Relaxed surfaces of CdCaO2 (P4/mmm)

Miller indices refer to the conventional cell with roughly a = 3.4 Å, c = 4.7 Å. A slab's termination, or an adsorbate's site, needn't be the most stable one. Unless it was free, the lattice is the bulk crystal's, which may come from another functional.

A (110) slab (7 Ca, 7 Cd and 14 O atoms), relaxed in r2SCAN:
28
Lattice="4.7368 0 0 0 4.7491 0 0 0 29.2673" pbc="T T F"
O 2.368 0 7.536
O 0 2.375 7.539
Ca 2.368 2.375 7.491
Cd 0 0 7.588
O 0 0 9.913
Ca 2.368 0 9.891
Cd 0 2.375 9.877
O 2.368 2.375 9.853
Cd 0 0 12.266
O 2.368 0 12.263
O 0 2.375 12.258
Ca 2.368 2.375 12.254
O 0 0 14.634
Ca 2.368 0 14.634
Cd 0 2.375 14.634
O 2.368 2.375 14.634
Cd 0 0 17.001
O 2.368 0 17.005
O 0 2.375 17.009
Ca 2.368 2.375 17.013
O 0 0 19.354
Ca 2.368 0 19.376
Cd 0 2.375 19.39
O 2.368 2.375 19.414
Cd 0 0 21.68
O 2.368 0 21.731
O 0 2.375 21.728
Ca 2.368 2.375 21.776

A (001) slab (3 Ca, 3 Cd and 6 O atoms), relaxed in r2SCAN with the first 4 atoms held:
12
Lattice="3.3581 0 0 0 3.3581 0 0 0 26.8621" pbc="T T F"
Cd 0 0 12.247
O 1.679 1.679 12.247
O 0 0 14.615
Ca 1.679 1.679 14.615
Cd 0 0 7.512
O 1.679 1.679 7.507
O 0 0 9.878
Ca 1.679 1.679 9.878
Cd 0 0 16.985
O 1.679 1.679 16.979
O 0 0 19.32
Ca 1.679 1.679 19.284
